Relaxed point defects in BiTe10Al5Mg4 (P1)

Each is one defect in a periodic cell, named by the atoms that it adds and removes. Nearby atoms may have rearranged, and its site needn't be the most stable one. Unless it was free, the lattice is the bulk crystal's, which may come from another functional.

Br in place of one Te atom (Al15Bi3BrMg12Te29, charge -1), relaxed in r2SCAN+rVV10:
60
Lattice="-8.805 7.4427 0.0208 0.0286 1.2772 -11.461 -13.8674 -7.4816 0.0314" pbc="T T T"
Al -17.744 0.848 -10.571
Al -10.211 0.802 -10.57
Al -2.505 0.818 -10.644
Te -10.021 -4.224 -10.202
Te -11.246 3.201 -10.211
Te -3.686 3.153 -10.233
Al -12.571 -4.759 -9.748
Al -6.238 2.738 -9.678
Al -13.76 2.773 -9.64
Te -13.974 -2.526 -9.392
Te -7.658 4.935 -9.301
Te -15.207 4.961 -9.342
Te -17.441 -0.607 -8.458
Te -9.901 -0.626 -8.438
Te -11.107 6.854 -8.438
Mg -20.013 -0.953 -7.551
Mg -12.483 -0.998 -7.583
Mg -4.87 -0.913 -7.592
Te -12.585 -5.884 -7.282
Te -13.833 1.532 -7.265
Te -6.258 1.552 -7.229
Mg -16.547 1.095 -6.466
Mg -1.425 1.17 -6.502
Mg -8.946 1.028 -6.433
Te -16.541 -3.867 -6.348
Te -8.993 -3.909 -6.347
Te -10.215 3.461 -6.337
Al -11.381 -4.357 -5.419
Al -12.603 3.073 -5.417
Al -5.033 3.128 -5.401
Te -4.909 -2.067 -5.079
Te -6.166 5.424 -5.053
Te -12.472 -2.049 -5.037
Mg -7.576 -2.457 -4.517
Mg -8.841 5.028 -4.522
Mg -15.124 -2.507 -4.421
Br -8.726 -0.213 -4.219
Te -16.551 -0.159 -3.998
Te -1.434 -0.092 -4.043
Te -12.571 1.535 -3.259
Te -4.949 1.536 -3.305
Te -20.148 1.567 -3.238
Al -15.046 1.23 -2.436
Al -13.793 -6.29 -2.332
Te -8.931 3.586 -2.142
Te -15.057 -3.926 -1.958
Te -16.282 3.597 -1.998
Al -6.78 2.109 -1.492
Mg -10.196 -4.329 -1.248
Mg -11.516 3.141 -1.239
Mg -3.977 3.193 -1.218
Te -11.393 -1.793 -1.101
Te -3.852 -1.772 -1.112
Te -18.861 -1.677 -1.14
Al -7.052 4.398 -0.279
Al -13.768 -2.443 -0.161
Al -6.186 -2.397 -0.137
Bi -15.146 -0.052 0.019
Bi -7.654 -0.081 -0.041
Bi -8.686 7.11 -0.035

Br in place of one Te atom (Al15Bi3BrMg12Te29, atomic moments summing to 0.3 μB), relaxed in r2SCAN+rVV10:
60
Lattice="-8.805 7.4427 0.0208 0.0286 1.2772 -11.461 -13.8674 -7.4816 0.0314" pbc="T T T"
Al -17.765 0.769 -10.608
Al -2.598 0.783 -10.603
Al -10.231 0.776 -10.544
Te -18.797 3.162 -10.216
Te -11.266 3.173 -10.194
Te -3.691 3.151 -10.216
Al -12.521 -4.689 -9.663
Al -6.243 2.732 -9.706
Al -13.793 2.749 -9.643
Te -13.964 -2.497 -9.369
Te -7.675 4.935 -9.37
Te -15.21 4.957 -9.351
Te -17.443 -0.642 -8.47
Te -9.884 -0.666 -8.433
Te -11.097 6.815 -8.434
Mg -20.016 -0.983 -7.583
Mg -12.465 -0.972 -7.553
Mg -4.878 -0.921 -7.596
Te -12.571 -5.901 -7.272
Te -13.843 1.533 -7.257
Te -6.255 1.572 -7.252
Mg -16.562 1.073 -6.473
Mg -1.422 1.156 -6.509
Te -8.98 -3.916 -6.359
Mg -8.933 0.997 -6.432
Te -16.523 -3.882 -6.348
Te -10.195 3.432 -6.315
Al -11.355 -4.364 -5.417
Al -12.599 3.075 -5.421
Al -5.022 3.133 -5.421
Te -4.89 -2.059 -5.077
Te -6.15 5.428 -5.073
Te -12.438 -2.057 -5.022
Mg -15.103 -2.481 -4.451
Mg -7.559 -2.465 -4.525
Mg -8.811 5.023 -4.546
Br -8.681 -0.203 -4.198
Te -16.557 -0.167 -3.989
Te -1.435 -0.115 -4.041
Te -12.545 1.531 -3.265
Te -4.957 1.546 -3.298
Te -20.11 1.54 -3.239
Al -13.773 -6.25 -2.42
Al -15.026 1.217 -2.446
Te -8.826 3.643 -2.056
Te -15.017 -3.902 -1.982
Te -16.269 3.581 -2.013
Al -6.829 2 -1.525
Mg -10.181 -4.327 -1.255
Mg -11.491 3.105 -1.223
Mg -3.864 3.125 -1.236
Te -18.953 -1.822 -1.124
Te -11.372 -1.793 -1.108
Te -3.829 -1.791 -1.129
Al -13.737 -2.434 -0.152
Al -6.171 -2.436 -0.158
Al -7.427 4.956 -0.175
Bi -15.166 -0.078 -0.002
Bi -7.663 -0.132 -0.012
Bi -8.811 7.363 0.006

Br in place of one Te atom (Al15Bi3BrMg12Te29, charge -3), loosely relaxed in r2SCAN+rVV10:
60
Lattice="-8.805 7.4427 0.0208 0.0286 1.2772 -11.461 -13.8674 -7.4816 0.0314" pbc="T T T"
Bi -14.933 0.79 -11.4
Bi -7.42 1.017 -11.424
Al -2.771 0.744 -10.692
Al -12.512 -4.076 -10.567
Al -10.054 0.944 -10.604
Al -17.588 0.815 -10.533
Te -3.725 3.178 -10.257
Te -18.693 3.185 -10.196
Te -11.307 3.245 -10.212
Al -6.296 2.805 -9.734
Al -13.799 2.548 -9.646
Te -15.227 4.779 -9.543
Te -7.642 5.045 -9.32
Te -14.076 -2.517 -9.085
Te -9.859 -0.527 -8.442
Te -11.256 6.911 -8.445
Te -17.453 -0.563 -8.312
Mg -5.044 -1.012 -7.711
Mg -12.396 -1.007 -7.506
Mg -20.053 -0.83 -7.471
Te -12.619 -5.871 -7.35
Te -6.247 1.601 -7.291
Te -13.786 1.491 -7.181
Mg -8.945 1.198 -6.486
Mg -1.358 1.199 -6.533
Te -10.223 3.63 -6.372
Te -9.072 -3.913 -6.297
Mg -16.506 1.149 -6.318
Te -16.519 -3.838 -6.2
Al -11.49 -4.47 -5.45
Al -12.574 3.085 -5.398
Al -5.037 3.108 -5.392
Te -5.074 -2.134 -5.143
Te -12.469 -2.107 -4.975
Te -6.146 5.408 -5.023
Mg -8.808 5.014 -4.454
Mg -7.72 -2.501 -4.401
Mg -15.161 -2.264 -4.333
Te -1.54 -0.174 -4.13
Te -8.887 -0.051 -4.035
Te -16.339 0.195 -3.706
Te -12.291 1.485 -3.335
Te -20.208 1.523 -3.213
Te -5.017 1.586 -3.227
Al -13.91 -6.287 -2.495
Al -7.459 1.219 -2.271
Te -15.082 -3.917 -2.015
Br -8.106 -3.385 -1.97
Al -14.595 1.346 -2.003
Te -8.654 3.622 -1.967
Mg -11.349 3.115 -1.294
Mg -3.893 3.187 -1.251
Te -3.975 -1.937 -1.197
Mg -10.718 -4.24 -1.107
Te -11.403 -1.554 -1.086
Te -18.939 -1.774 -1.004
Al -14.65 3.611 -0.668
Al -13.371 -3.05 -0.08
Al -7.446 5.115 -0.098
Bi -0.152 -0.026 -0.049

Br in place of one Te atom (Al15Bi3BrMg12Te29, charge -2, atomic moments summing to 0.4 μB), loosely relaxed in r2SCAN+rVV10:
60
Lattice="-8.805 7.4427 0.0208 0.0286 1.2772 -11.461 -13.8674 -7.4816 0.0314" pbc="T T T"
Bi -0.223 1.169 -11.394
Al -5.65 -0.591 -10.775
Al -17.666 0.776 -10.617
Al -10.187 0.817 -10.611
Al -3.472 0.579 -10.263
Te -18.762 3.161 -10.279
Te -11.264 3.197 -10.271
Te -3.697 3.204 -10.197
Al -12.482 -4.801 -9.765
Al -13.775 2.697 -9.69
Al -6.24 2.786 -9.696
Te -15.311 4.794 -9.364
Te -7.637 5.013 -9.364
Te -13.883 -2.597 -9.304
Te -9.83 -0.578 -8.461
Te -17.387 -0.607 -8.444
Te -11.004 6.795 -8.355
Mg -4.887 -0.948 -7.765
Mg -19.959 -0.988 -7.555
Mg -12.391 -0.997 -7.566
Te -12.521 -5.933 -7.294
Te -13.754 1.513 -7.282
Te -6.23 1.587 -7.269
Mg -16.469 1.104 -6.459
Mg -8.93 1.171 -6.494
Mg -1.36 1.151 -6.466
Te -8.964 -3.915 -6.367
Te -10.174 3.605 -6.384
Te -16.492 -3.897 -6.283
Al -11.329 -4.414 -5.434
Al -12.548 3.109 -5.446
Al -5.013 3.109 -5.419
Te -4.974 -2.087 -5.154
Te -12.429 -2.111 -5.044
Te -6.117 5.408 -5.047
Mg -8.783 5 -4.458
Mg -7.615 -2.484 -4.445
Mg -15.091 -2.447 -4.391
Te -16.456 -0.095 -3.978
Te -8.949 -0.103 -4.041
Te -1.387 -0.122 -4.014
Te -12.408 1.503 -3.371
Te -4.979 1.555 -3.269
Te -20.097 1.514 -3.243
Al -7.453 1.262 -2.444
Al -14.924 1.405 -2.433
Al -13.727 -6.319 -2.314
Br -7.868 -3.584 -2.102
Te -14.993 -3.94 -1.964
Te -8.683 3.595 -1.987
Mg -10.208 -4.283 -1.319
Mg -11.439 3.124 -1.323
Te -3.837 -1.851 -1.239
Mg -3.841 3.105 -1.241
Te -18.907 -1.853 -1.086
Te -11.442 -1.804 -1.074
Al -13.773 -2.495 -0.061
Bi -15.111 -0.111 -0.07
Al -7.436 5.133 -0.13
Bi -7.62 -0.07 -0.041

Br in place of one Te atom (Al30Bi6BrMg24Te59, charge +1), relaxed in r2SCAN+rVV10:
120
Lattice="8.8336 -6.1655 -11.4818 5.0624 14.9243 -0.0106 8.7764 -8.7199 11.4402" pbc="T T T"
Te 11.427 3.209 -10.246
Al 10.153 -4.663 -9.7
Te 8.707 -2.475 -9.396
Te 12.8 -0.605 -8.489
Te 11.565 6.86 -8.488
Mg 11.485 -8.369 -7.624
Mg 10.212 -0.926 -7.611
Te 10.108 -5.86 -7.304
Te 8.848 1.582 -7.305
Mg 13.718 1.183 -6.628
Mg 12.45 8.613 -6.521
Te 6.152 -3.867 -6.382
Te 13.688 -3.806 -6.39
Te 12.462 3.557 -6.342
Al 11.309 -4.303 -5.454
Al 10.056 3.129 -5.454
Al 17.645 3.172 -5.502
Al 8.836 10.597 -5.469
Te 10.243 -1.988 -5.066
Te 8.97 5.434 -5.083
Te 16.533 5.456 -5.1
Mg 15.174 -2.515 -4.516
Mg 7.569 -2.426 -4.503
Mg 6.307 5.015 -4.497
Mg 13.881 5.069 -4.529
Te 14.913 -7.548 -4.059
Br 14.039 -0.014 -4.135
Te 6.125 -0.118 -4.031
Te 12.422 7.352 -4.043
Te 11.366 -5.866 -3.316
Te 10.137 1.583 -3.303
Te 17.677 1.587 -3.347
Te 8.861 9.049 -3.311
Al 8.898 -6.195 -2.484
Al 16.457 -6.194 -2.503
Al 7.659 1.243 -2.472
Al 6.397 8.717 -2.474
Al 15.284 1.327 -2.377
Te 16.45 -11.301 -2.058
Te 13.931 3.595 -2.07
Te 7.647 -3.86 -2.035
Te 15.183 -3.841 -2.035
Te 6.41 3.585 -2.028
Mg 12.463 -4.31 -1.282
Mg 3.686 3.142 -1.281
Mg 11.202 3.166 -1.271
Mg 18.809 3.176 -1.31
Mg 9.988 10.626 -1.299
Te 12.524 -9.238 -1.191
Te 11.288 -1.772 -1.173
Te 18.845 -1.763 -1.183
Te 10.03 5.694 -1.164
Te 3.717 -1.78 -1.15
Al 17.73 -9.853 -0.199
Al 8.926 -2.404 -0.189
Al 16.518 -2.422 -0.189
Al 7.687 5.043 -0.176
Al 15.249 5.057 -0.19
Al 6.438 12.504 -0.172
Bi 16.311 -7.489 -0.056
Bi 13.826 7.417 -0.058
Bi 15.042 -0.082 -0.027
Bi 7.518 -0.044 -0.028
Bi 6.277 7.406 -0.03
Al 13.695 -7.93 0.809
Al 4.898 -0.472 0.829
Al 12.403 -0.464 0.837
Al 20.028 -0.457 0.804
Al 3.661 6.99 0.84
Al 11.21 7.003 0.818
Te 12.653 -5.534 1.194
Te 3.841 1.919 1.208
Te 11.4 1.942 1.21
Te 18.951 1.931 1.164
Te 10.153 9.397 1.192
Al 17.679 -5.934 1.746
Al 16.436 1.537 1.748
Al 10.134 -5.957 1.766
Al 8.875 1.512 1.773
Al 7.635 8.978 1.758
Te 8.7 -3.757 2.046
Te 14.979 3.71 2.042
Te 16.233 -3.74 2.051
Te 7.437 3.704 2.069
Te 6.195 11.164 2.076
Te 14.027 -9.328 2.951
Te 5.224 -1.85 2.988
Te 12.783 -1.863 2.965
Te 11.546 5.595 2.958
Mg 11.454 -9.663 3.832
Mg 10.202 -2.208 3.849
Mg 17.767 -2.192 3.828
Mg 8.98 5.239 3.83
Te 16.379 0.311 4.124
Te 10.079 -7.157 4.154
Te 8.828 0.307 4.161
Te 7.597 7.748 4.159
Mg 14.903 -7.585 4.932
Mg 12.432 7.327 4.942
Mg 6.108 -0.106 4.957
Mg 13.669 -0.129 4.952
Te 6.124 -5.152 5.081
Te 13.673 -5.137 5.064
Te 12.426 2.317 5.064
Al 11.3 -5.595 5.994
Al 10.059 1.856 5.998
Te 16.494 4.169 6.349
Te 10.188 -3.298 6.378
Te 8.947 4.176 6.382
Mg 13.84 3.756 6.943
Mg 7.529 -3.7 6.958
Te 13.646 -1.39 7.422
Te 12.401 6.074 7.419
Te 11.332 -7.144 8.147
Te 10.087 0.321 8.16
Al 8.872 -7.475 8.982
Te 13.926 2.337 9.416
Mg 11.221 1.876 10.18
Te 11.255 -3.057 10.316
Bi 13.802 6.144 11.411

Br in place of one Te atom (Al15Bi3BrMg12Te29, charge +1), relaxed in HSE06:
60
Lattice="-8.805 7.4427 0.0208 0.0286 1.2772 -11.461 -13.8674 -7.4816 0.0314" pbc="T T T"
Al -17.755 0.745 -10.578
Al -10.235 0.77 -10.57
Al -2.622 0.775 -10.606
Te -18.8 3.134 -10.204
Te -11.246 3.167 -10.199
Te -3.689 3.161 -10.247
Al -12.515 -4.717 -9.655
Al -6.209 2.773 -9.69
Al -13.774 2.744 -9.649
Te -13.952 -2.524 -9.372
Te -15.208 4.94 -9.354
Te -7.652 4.946 -9.371
Te -17.411 -0.629 -8.426
Te -9.873 -0.646 -8.435
Te -11.092 6.825 -8.442
Mg -19.988 -0.971 -7.563
Mg -12.47 -0.973 -7.567
Mg -4.865 -0.958 -7.613
Te -12.568 -5.902 -7.258
Te -13.835 1.553 -7.256
Te -6.253 1.559 -7.291
Mg -8.965 1.156 -6.577
Mg -16.558 1.133 -6.458
Mg -1.417 1.133 -6.489
Te -16.537 -3.912 -6.329
Te -9.003 -3.848 -6.339
Te -10.232 3.525 -6.281
Al -11.374 -4.347 -5.405
Al -12.627 3.084 -5.403
Al -5.039 3.13 -5.448
Te -4.898 -2.037 -5.069
Te -6.148 5.411 -5.065
Te -12.452 -2.04 -5.031
Mg -7.506 -2.568 -4.472
Mg -15.12 -2.457 -4.464
Mg -8.797 5.028 -4.476
Br -8.617 -0.044 -4.082
Te -16.56 -0.14 -3.987
Te -1.443 -0.123 -4.011
Te -12.559 1.555 -3.252
Te -4.997 1.56 -3.292
Te -20.121 1.541 -3.245
Al -13.777 -6.237 -2.428
Al -15.025 1.197 -2.424
Al -7.386 1.306 -2.324
Te -15.019 -3.898 -1.995
Te -16.277 3.557 -1.967
Te -8.739 3.559 -2.012
Mg -3.859 3.135 -1.255
Mg -10.207 -4.355 -1.232
Mg -11.468 3.116 -1.219
Te -18.952 -1.839 -1.103
Te -11.383 -1.819 -1.099
Te -3.832 -1.794 -1.135
Al -6.16 -2.452 -0.15
Al -13.75 -2.449 -0.142
Al -7.423 5.014 -0.141
Bi -15.165 -0.092 0.017
Bi -7.63 -0.116 0.011
Bi -8.844 7.372 -0.005

Br in place of one Te atom (Al15Bi3BrMg12Te29, atomic moments summing to 0.3 μB), relaxed in HSE06:
60
Lattice="-8.805 7.4427 0.0208 0.0286 1.2772 -11.461 -13.8674 -7.4816 0.0314" pbc="T T T"
Al -17.771 0.761 -10.603
Al -2.606 0.777 -10.6
Al -10.237 0.771 -10.542
Te -3.696 3.14 -10.223
Te -18.797 3.158 -10.219
Te -11.261 3.17 -10.197
Al -12.517 -4.694 -9.668
Al -6.237 2.73 -9.706
Al -13.786 2.745 -9.648
Te -13.948 -2.498 -9.374
Te -15.199 4.95 -9.355
Te -7.662 4.93 -9.386
Te -17.433 -0.633 -8.46
Te -9.88 -0.665 -8.435
Te -11.093 6.824 -8.43
Mg -20.012 -0.983 -7.592
Mg -12.46 -0.969 -7.559
Mg -4.874 -0.921 -7.6
Te -12.572 -5.897 -7.276
Te -13.845 1.54 -7.261
Te -6.258 1.572 -7.258
Mg -16.56 1.084 -6.465
Mg -1.424 1.16 -6.503
Te -8.99 -3.914 -6.357
Mg -8.938 1.007 -6.444
Te -16.532 -3.884 -6.343
Te -10.201 3.435 -6.3
Al -11.361 -4.363 -5.419
Al -12.607 3.076 -5.423
Al -5.029 3.132 -5.431
Te -4.9 -2.065 -5.085
Te -6.15 5.422 -5.084
Te -12.453 -2.065 -5.036
Mg -15.11 -2.482 -4.451
Mg -7.56 -2.478 -4.528
Mg -8.808 5.025 -4.539
Br -8.67 -0.208 -4.219
Te -16.551 -0.162 -3.986
Te -1.425 -0.109 -4.034
Te -12.564 1.551 -3.262
Te -4.958 1.558 -3.308
Te -20.12 1.548 -3.242
Al -13.774 -6.242 -2.414
Al -15.031 1.216 -2.438
Te -15.018 -3.9 -1.981
Te -16.26 3.579 -2.005
Te -8.805 3.655 -2.034
Al -6.828 1.983 -1.53
Mg -10.181 -4.33 -1.255
Mg -11.484 3.107 -1.219
Mg -3.874 3.118 -1.236
Te -18.949 -1.833 -1.121
Te -11.377 -1.802 -1.095
Te -3.825 -1.795 -1.128
Al -13.74 -2.437 -0.153
Al -6.161 -2.439 -0.155
Al -7.422 4.98 -0.166
Bi -15.172 -0.08 0.005
Bi -7.658 -0.135 0.009
Bi -8.825 7.368 0.007

Br in place of one Te atom (Al15Bi3BrMg12Te29, charge -1), loosely relaxed in HSE06:
60
Lattice="-8.805 7.4427 0.0208 0.0286 1.2772 -11.461 -13.8674 -7.4816 0.0314" pbc="T T T"
Al -17.748 0.837 -10.569
Al -10.211 0.798 -10.563
Al -2.502 0.82 -10.642
Te -10.025 -4.239 -10.208
Te -3.704 3.139 -10.241
Te -11.245 3.197 -10.218
Al -12.576 -4.757 -9.762
Al -6.243 2.739 -9.673
Al -13.758 2.771 -9.65
Te -13.96 -2.519 -9.39
Te -7.652 4.936 -9.306
Te -15.197 4.959 -9.349
Te -17.434 -0.598 -8.448
Te -9.895 -0.63 -8.436
Te -11.103 6.864 -8.437
Mg -12.477 -0.988 -7.587
Mg -20.009 -0.949 -7.557
Mg -4.867 -0.912 -7.595
Te -12.583 -5.873 -7.296
Te -13.839 1.545 -7.272
Te -6.256 1.561 -7.233
Mg -16.55 1.106 -6.459
Mg -1.424 1.179 -6.501
Mg -8.946 1.035 -6.444
Te -16.55 -3.866 -6.343
Te -9.009 -3.907 -6.345
Te -10.219 3.46 -6.336
Al -11.389 -4.362 -5.419
Al -12.606 3.072 -5.422
Al -5.035 3.123 -5.399
Te -12.484 -2.06 -5.054
Te -4.917 -2.078 -5.088
Te -6.172 5.412 -5.068
Mg -7.576 -2.471 -4.52
Mg -8.845 5.029 -4.521
Mg -15.131 -2.506 -4.421
Br -8.709 -0.218 -4.237
Te -16.55 -0.154 -3.993
Te -1.42 -0.08 -4.039
Te -12.59 1.549 -3.261
Te -4.95 1.546 -3.301
Te -20.157 1.571 -3.233
Al -15.051 1.23 -2.429
Al -13.794 -6.285 -2.318
Te -8.921 3.604 -2.122
Te -15.051 -3.919 -1.959
Te -16.276 3.596 -1.991
Al -6.783 2.099 -1.491
Mg -10.198 -4.332 -1.245
Mg -11.516 3.143 -1.24
Mg -3.977 3.189 -1.217
Te -11.39 -1.798 -1.087
Te -3.844 -1.77 -1.106
Te -18.865 -1.685 -1.137
Al -7.034 4.383 -0.273
Al -13.763 -2.446 -0.158
Al -6.176 -2.398 -0.139
Bi -15.153 -0.059 0.02
Bi -7.648 -0.085 -0.021
Bi -8.684 7.098 -0.034
